Relaxed structures: P4mm BaTiO3(100) on Pbca ZnSb(100)

4 cells of BaTiO3(100) on 1 of ZnSb(100), with [010] along [010]; the film is strained by +0.3% and −3.3% in the plane and +3.0% along its normal. The learned potential PET-MAD placed the film on the substrate, for up to three pairs of terminations. DFT then relaxed up to 6 Å on each side of the interface, with the rest of the substrate held and the rest of the film rigid, and the same atoms of each slab alone.

The interface (20 Ba, 60 O, 32 Sb, 20 Ti and 32 Zn atoms), relaxed in r2SCAN+rVV10:
164
Lattice="7.6915 0 0 0 8.0971 0 0 0 60.48" pbc="T T F"
Sb 7.013 0.849 7.6
Sb 4.516 4.879 7.592
Zn 0.891 2.4 8.918
Zn 2.954 6.443 8.912
Zn 6.511 5.238 9.248
Zn 5.024 1.188 9.259
Sb 0.543 7.261 9.549
Sb 3.299 3.208 9.555
Sb 7.036 3.211 10.986
Sb 4.499 7.255 10.987
Zn 0.803 1.007 11.648
Zn 3.041 5.053 11.65
Zn 4.645 3.007 12.104
Zn 6.894 7.056 12.1
Sb 3.206 0.886 12.76
Sb 0.639 4.934 12.76
Sb 7.052 0.886 14.095
Sb 4.485 4.934 14.095
Zn 0.808 3.025 14.735
Zn 3.038 7.073 14.735
Zn 4.654 1.024 15.217
Zn 6.884 5.072 15.217
Sb 3.206 3.163 15.857
Sb 0.639 7.211 15.857
Sb 7.052 3.163 17.192
Sb 4.485 7.211 17.192
Zn 0.808 1.024 17.832
Zn 3.038 5.072 17.832
Zn 4.654 3.025 18.314
Zn 6.884 7.073 18.314
Sb 3.206 0.886 18.954
Sb 0.639 4.934 18.954
Sb 7.052 0.886 20.289
Sb 4.485 4.934 20.289
Zn 0.808 3.025 20.929
Zn 3.038 7.073 20.929
Zn 4.654 1.024 21.411
Zn 6.884 5.072 21.411
Sb 3.206 3.163 22.051
Sb 0.639 7.211 22.051
Sb 7.052 3.163 23.386
Sb 4.485 7.211 23.386
Zn 0.808 1.024 24.026
Zn 3.038 5.072 24.026
Zn 4.654 3.025 24.508
Zn 6.884 7.073 24.508
Sb 3.206 0.886 25.148
Sb 0.639 4.934 25.148
Sb 7.025 0.894 26.452
Sb 4.518 4.938 26.455
Zn 0.765 3.001 27.13
Zn 3.086 7.048 27.121
Zn 4.645 0.987 27.617
Zn 6.897 5.031 27.63
Sb 3.18 3.205 28.195
Sb 0.67 7.26 28.19
Sb 7.127 3.22 29.722
Sb 4.408 7.288 29.7
Zn 2.708 5.226 29.935
Zn 1.146 1.164 29.966
Zn 4.688 2.425 30.315
Zn 6.836 6.507 30.299
Sb 0.726 4.935 31.609
Sb 3.12 0.85 31.656
O 2.086 1.124 34.698
O 5.954 1.105 34.712
Ba 0.17 3.07 34.706
Ba 4.032 3.085 34.701
O 2.115 5.166 34.706
O 5.936 5.156 34.715
Ba 0.172 7.134 34.704
Ba 4.032 7.116 34.713
Ti 2.101 1.016 36.618
Ti 5.947 1.016 36.611
O 4.022 1.131 36.644
O 2.102 3.168 36.62
O 5.944 3.164 36.625
Ti 2.1 5.062 36.613
Ti 5.947 5.064 36.612
O 0.179 5.18 36.645
O 2.099 7.22 36.618
O 5.949 7.213 36.627
O 0.179 1.129 36.656
O 4.023 5.178 36.66
O 2.102 1.108 38.686
O 5.944 1.108 38.695
Ba 0.176 3.083 38.681
Ba 4.025 3.084 38.681
O 2.098 5.157 38.691
O 5.949 5.156 38.696
Ba 0.177 7.131 38.681
Ba 4.025 7.13 38.682
Ti 2.101 0.981 40.679
Ti 5.947 0.981 40.679
O 0.177 1.165 40.676
O 4.023 1.165 40.676
O 2.1 3.213 40.677
O 5.946 3.213 40.677
Ti 2.101 5.029 40.679
Ti 5.947 5.029 40.679
O 0.177 5.214 40.676
O 4.023 5.214 40.676
O 2.1 7.262 40.677
O 5.946 7.262 40.677
O 2.101 1.107 42.723
O 5.946 1.107 42.723
Ba 0.178 3.075 42.725
Ba 4.024 3.075 42.725
O 2.101 5.156 42.723
O 5.946 5.156 42.723
Ba 0.178 7.124 42.725
Ba 4.024 7.124 42.725
Ti 2.101 0.981 44.775
Ti 5.947 0.981 44.775
O 0.177 1.165 44.772
O 4.023 1.165 44.772
O 2.1 3.213 44.773
O 5.946 3.213 44.773
Ti 2.101 5.029 44.775
Ti 5.947 5.029 44.775
O 0.177 5.214 44.772
O 4.023 5.214 44.772
O 2.1 7.262 44.773
O 5.946 7.262 44.773
O 2.101 1.107 46.819
O 5.946 1.107 46.819
Ba 0.178 3.075 46.821
Ba 4.024 3.075 46.821
O 2.101 5.156 46.819
O 5.946 5.156 46.819
Ba 0.178 7.124 46.821
Ba 4.024 7.124 46.821
Ti 2.093 0.983 48.806
Ti 5.938 0.983 48.806
O 0.182 1.16 48.826
O 4.027 1.16 48.826
O 2.103 3.206 48.819
O 5.949 3.206 48.819
Ti 2.093 5.031 48.806
Ti 5.938 5.031 48.806
O 0.182 5.209 48.826
O 4.027 5.209 48.826
O 2.103 7.254 48.819
O 5.949 7.254 48.819
O 2.103 1.114 50.834
O 5.949 1.114 50.834
O 2.103 5.162 50.834
O 5.949 5.162 50.834
Ba 0.178 3.079 50.904
Ba 4.024 3.079 50.904
Ba 0.178 7.127 50.904
Ba 4.024 7.127 50.904
Ti 2.098 0.982 52.732
Ti 5.944 0.982 52.732
Ti 2.098 5.031 52.732
Ti 5.944 5.031 52.732
O 2.105 3.259 52.821
O 5.951 3.259 52.821
O 2.105 7.308 52.821
O 5.951 7.308 52.821
O 0.185 1.195 52.903
O 4.031 1.195 52.903
O 0.185 5.243 52.903
O 4.031 5.243 52.903

The strained slab of P4mm BaTiO3(100) alone (20 Ba, 60 O and 20 Ti atoms), relaxed in r2SCAN+rVV10:
100
Lattice="7.6915 0 0 0 8.0971 0 0 0 32" pbc="T T F"
O 2.101 1.102 6.895
O 5.947 1.102 6.895
Ba 0.178 3.073 6.92
Ba 4.024 3.073 6.92
O 2.101 5.15 6.895
O 5.947 5.15 6.895
Ba 0.178 7.122 6.92
Ba 4.024 7.121 6.92
Ti 2.101 1.01 8.813
Ti 5.946 1.009 8.813
O 0.178 1.125 8.839
O 4.024 1.125 8.839
O 2.101 3.16 8.816
O 5.947 3.16 8.816
Ti 2.101 5.058 8.813
Ti 5.946 5.058 8.813
O 0.178 5.174 8.839
O 4.024 5.174 8.839
O 2.101 7.209 8.816
O 5.947 7.209 8.816
O 2.101 1.101 10.874
O 5.947 1.101 10.874
Ba 0.178 3.076 10.884
Ba 4.024 3.076 10.884
O 2.101 5.149 10.874
O 5.947 5.149 10.874
Ba 0.178 7.125 10.884
Ba 4.024 7.125 10.884
Ti 2.102 0.974 12.876
Ti 5.947 0.974 12.876
O 0.178 1.159 12.873
O 4.024 1.159 12.873
O 2.101 3.207 12.873
O 5.947 3.207 12.873
Ti 2.102 5.022 12.876
Ti 5.947 5.022 12.876
O 0.178 5.207 12.873
O 4.024 5.207 12.873
O 2.101 7.255 12.873
O 5.947 7.255 12.873
O 2.101 1.101 14.919
O 5.947 1.101 14.919
Ba 0.179 3.068 14.921
Ba 4.024 3.068 14.921
O 2.101 5.149 14.919
O 5.947 5.149 14.919
Ba 0.179 7.117 14.921
Ba 4.024 7.117 14.921
Ti 2.102 0.974 16.971
Ti 5.947 0.974 16.971
O 0.178 1.159 16.968
O 4.024 1.159 16.968
O 2.101 3.207 16.969
O 5.947 3.207 16.969
Ti 2.102 5.022 16.971
Ti 5.947 5.022 16.971
O 0.178 5.207 16.968
O 4.024 5.207 16.968
O 2.101 7.255 16.969
O 5.947 7.255 16.969
O 2.101 1.101 19.015
O 5.947 1.101 19.015
Ba 0.179 3.068 19.017
Ba 4.024 3.068 19.017
O 2.101 5.149 19.015
O 5.947 5.149 19.015
Ba 0.179 7.117 19.017
Ba 4.024 7.117 19.017
Ti 2.093 0.976 21.002
Ti 5.939 0.976 21.002
O 0.182 1.153 21.022
O 4.028 1.153 21.022
O 2.104 3.199 21.015
O 5.949 3.199 21.015
Ti 2.093 5.024 21.002
Ti 5.939 5.024 21.002
O 0.182 5.202 21.022
O 4.028 5.202 21.022
O 2.104 7.247 21.015
O 5.949 7.247 21.015
O 2.103 1.107 23.03
O 5.949 1.107 23.03
O 2.103 5.156 23.03
O 5.949 5.156 23.03
Ba 0.179 3.072 23.1
Ba 4.024 3.072 23.1
Ba 0.179 7.121 23.1
Ba 4.024 7.121 23.1
Ti 2.099 0.976 24.928
Ti 5.945 0.976 24.928
Ti 2.099 5.024 24.928
Ti 5.945 5.024 24.928
O 2.105 3.253 25.017
O 5.951 3.253 25.017
O 2.105 7.301 25.017
O 5.951 7.301 25.017
O 0.186 1.188 25.099
O 4.032 1.188 25.099
O 0.186 5.237 25.099
O 4.032 5.237 25.099

The interface (20 Ba, 60 O, 32 Sb, 20 Ti and 32 Zn atoms), relaxed in r2SCAN+rVV10:
164
Lattice="7.6915 0 0 0 8.0971 0 0 0 60.48" pbc="T T F"
Sb 7.013 0.849 7.785
Sb 4.516 4.879 7.777
Zn 0.891 2.4 9.103
Zn 2.954 6.443 9.097
Zn 5.024 1.188 9.444
Zn 6.511 5.238 9.433
Sb 3.299 3.208 9.739
Sb 0.543 7.261 9.734
Sb 7.036 3.211 11.171
Sb 4.499 7.255 11.172
Zn 0.803 1.007 11.833
Zn 3.041 5.053 11.835
Zn 4.645 3.007 12.289
Zn 6.894 7.056 12.285
Sb 3.206 0.886 12.945
Sb 0.639 4.934 12.945
Sb 7.052 0.886 14.279
Sb 4.485 4.934 14.279
Zn 0.808 3.025 14.919
Zn 3.038 7.073 14.919
Zn 4.654 1.024 15.401
Zn 6.884 5.072 15.401
Sb 3.206 3.163 16.042
Sb 0.639 7.211 16.042
Sb 7.052 3.163 17.376
Sb 4.485 7.211 17.376
Zn 0.808 1.024 18.016
Zn 3.038 5.072 18.016
Zn 4.654 3.025 18.498
Zn 6.884 7.073 18.498
Sb 3.206 0.886 19.139
Sb 0.639 4.934 19.139
Sb 7.052 0.886 20.473
Sb 4.485 4.934 20.473
Zn 0.808 3.025 21.113
Zn 3.038 7.073 21.113
Zn 4.654 1.024 21.595
Zn 6.884 5.072 21.595
Sb 3.206 3.163 22.236
Sb 0.639 7.211 22.236
Sb 7.052 3.163 23.57
Sb 4.485 7.211 23.57
Zn 0.808 1.024 24.211
Zn 3.038 5.072 24.211
Zn 4.654 3.025 24.692
Zn 6.884 7.073 24.692
Sb 3.206 0.886 25.333
Sb 0.639 4.934 25.333
Sb 7.02 0.9 26.642
Sb 4.516 4.949 26.642
Zn 0.771 3.009 27.314
Zn 3.074 7.057 27.315
Zn 4.63 1 27.81
Zn 6.906 5.048 27.81
Sb 3.183 3.229 28.39
Sb 0.661 7.277 28.389
Sb 7.179 3.224 29.873
Sb 4.356 7.273 29.874
Zn 1.147 1.142 30.229
Zn 2.697 5.19 30.23
Zn 4.764 2.529 30.503
Zn 6.771 6.579 30.502
Sb 3.236 0.941 31.804
Sb 0.606 4.989 31.805
O 1.887 0.264 34.541
O 5.75 0.267 34.476
O 7.686 2.314 34.528
O 1.945 4.312 34.543
O 5.774 4.315 34.476
O 3.839 6.362 34.527
Ti 3.865 0.041 34.606
O 3.838 2.346 34.565
Ti 7.663 4.09 34.606
O 7.687 6.394 34.565
Ti 0.004 0.076 34.674
Ti 3.832 4.125 34.674
O 3.846 0.186 36.544
Ba 1.92 2.163 36.479
Ba 5.754 2.159 36.479
O 7.678 4.234 36.544
Ba 1.914 6.212 36.479
Ba 5.772 6.208 36.479
O 7.665 0.2 36.552
O 3.861 4.249 36.553
Ti 3.842 0.063 38.564
Ti 7.685 0.068 38.593
O 1.915 0.23 38.557
O 5.762 0.23 38.566
O 3.84 2.282 38.565
O 7.685 2.276 38.568
Ti 3.841 4.116 38.593
Ti 7.685 4.111 38.564
O 1.919 4.278 38.557
O 5.763 4.279 38.566
O 3.841 6.324 38.568
O 7.685 6.33 38.565
O 3.84 0.189 40.566
O 7.685 0.189 40.566
Ba 1.917 2.156 40.567
Ba 5.763 2.156 40.567
O 3.84 4.237 40.566
O 7.685 4.237 40.566
Ba 1.917 6.205 40.567
Ba 5.763 6.205 40.567
Ti 3.84 0.062 42.617
Ti 7.686 0.062 42.617
O 1.916 0.247 42.614
O 5.762 0.247 42.614
O 3.839 2.295 42.615
O 7.685 2.295 42.615
Ti 3.84 4.111 42.617
Ti 7.686 4.111 42.617
O 1.916 4.295 42.614
O 5.762 4.295 42.614
O 3.839 6.343 42.615
O 7.685 6.343 42.615
O 3.84 0.189 44.661
O 7.685 0.189 44.661
Ba 1.917 2.156 44.663
Ba 5.763 2.156 44.663
O 3.84 4.237 44.661
O 7.685 4.237 44.661
Ba 1.917 6.205 44.663
Ba 5.763 6.205 44.663
Ti 3.84 0.062 46.713
Ti 7.686 0.062 46.713
O 1.916 0.247 46.71
O 5.762 0.247 46.71
O 3.839 2.295 46.71
O 7.685 2.295 46.71
Ti 3.84 4.111 46.713
Ti 7.686 4.111 46.713
O 1.916 4.295 46.71
O 5.762 4.295 46.71
O 3.839 6.343 46.71
O 7.685 6.343 46.71
O 3.84 0.188 48.702
O 7.685 0.188 48.702
Ba 1.917 2.16 48.697
Ba 5.763 2.16 48.697
O 3.84 4.236 48.702
O 7.685 4.236 48.702
Ba 1.917 6.208 48.697
Ba 5.763 6.208 48.697
O 1.917 0.216 50.742
O 5.763 0.216 50.742
O 1.917 4.265 50.742
O 5.763 4.265 50.742
Ti 3.839 0.092 50.773
Ti 7.684 0.092 50.773
O 3.839 2.249 50.774
O 7.685 2.249 50.774
Ti 3.839 4.141 50.773
Ti 7.684 4.141 50.773
O 3.839 6.297 50.774
O 7.685 6.297 50.774
O 3.838 0.19 52.686
O 7.683 0.19 52.686
Ba 1.919 2.155 52.664
Ba 5.764 2.155 52.664
O 3.838 4.238 52.686
O 7.683 4.238 52.686
Ba 1.919 6.204 52.664
Ba 5.764 6.204 52.664

The strained slab of P4mm BaTiO3(100) alone (20 Ba, 60 O and 20 Ti atoms), relaxed in r2SCAN+rVV10:
100
Lattice="7.6915 0 0 0 8.0971 0 0 0 32" pbc="T T F"
O 1.919 0.3 6.912
O 5.765 0.3 6.912
O 1.92 4.348 6.911
O 5.765 4.348 6.911
O 3.841 2.362 6.986
O 7.686 2.362 6.989
O 3.841 6.411 6.986
O 7.687 6.409 6.988
Ti 3.836 0.09 7.07
Ti 7.682 0.088 7.069
Ti 3.835 4.137 7.071
Ti 7.681 4.138 7.071
Ba 1.915 2.188 8.891
Ba 5.762 2.188 8.891
Ba 1.916 6.237 8.891
Ba 5.761 6.238 8.891
O 3.839 0.217 8.963
O 7.685 0.217 8.967
O 3.839 4.265 8.964
O 7.685 4.267 8.964
Ti 3.838 0.09 10.998
Ti 7.684 0.089 10.998
O 1.916 0.256 10.981
O 5.761 0.256 10.981
O 3.838 2.304 10.988
O 7.684 2.304 10.988
Ti 3.838 4.138 10.998
Ti 7.684 4.138 10.999
O 1.915 4.304 10.981
O 5.761 4.304 10.981
O 3.838 6.352 10.988
O 7.684 6.352 10.989
O 3.838 0.212 12.984
O 7.684 0.212 12.984
Ba 1.915 2.179 12.985
Ba 5.761 2.179 12.985
O 3.838 4.26 12.984
O 7.684 4.26 12.984
Ba 1.915 6.228 12.985
Ba 5.761 6.228 12.985
Ti 3.838 0.085 15.035
Ti 7.684 0.085 15.035
O 1.915 0.27 15.033
O 5.76 0.27 15.033
O 3.837 2.318 15.033
O 7.683 2.318 15.033
Ti 3.838 4.134 15.035
Ti 7.684 4.134 15.035
O 1.915 4.318 15.033
O 5.76 4.318 15.033
O 3.837 6.366 15.033
O 7.683 6.366 15.033
O 3.838 0.212 17.079
O 7.684 0.212 17.079
Ba 1.915 2.179 17.081
Ba 5.761 2.179 17.081
O 3.838 4.26 17.079
O 7.684 4.26 17.079
Ba 1.915 6.228 17.081
Ba 5.761 6.228 17.081
Ti 3.838 0.085 19.131
Ti 7.684 0.085 19.131
O 1.915 0.27 19.128
O 5.76 0.27 19.128
O 3.837 2.318 19.129
O 7.683 2.318 19.129
Ti 3.838 4.134 19.131
Ti 7.684 4.134 19.131
O 1.915 4.318 19.128
O 5.76 4.318 19.128
O 3.837 6.366 19.129
O 7.683 6.366 19.129
O 3.838 0.211 21.12
O 7.683 0.211 21.12
Ba 1.915 2.183 21.116
Ba 5.761 2.183 21.116
O 3.838 4.259 21.12
O 7.683 4.259 21.12
Ba 1.915 6.231 21.116
Ba 5.761 6.231 21.116
Ti 3.837 0.116 23.192
Ti 7.683 0.116 23.192
O 1.915 0.239 23.161
O 5.761 0.239 23.161
O 3.837 2.272 23.192
O 7.683 2.272 23.192
Ti 3.837 4.164 23.192
Ti 7.683 4.164 23.192
O 1.915 4.288 23.161
O 5.761 4.288 23.161
O 3.837 6.32 23.192
O 7.683 6.32 23.192
O 3.836 0.213 25.104
O 7.681 0.213 25.104
Ba 1.917 2.178 25.082
Ba 5.762 2.178 25.082
O 3.836 4.262 25.104
O 7.681 4.262 25.104
Ba 1.917 6.227 25.082
Ba 5.762 6.227 25.082
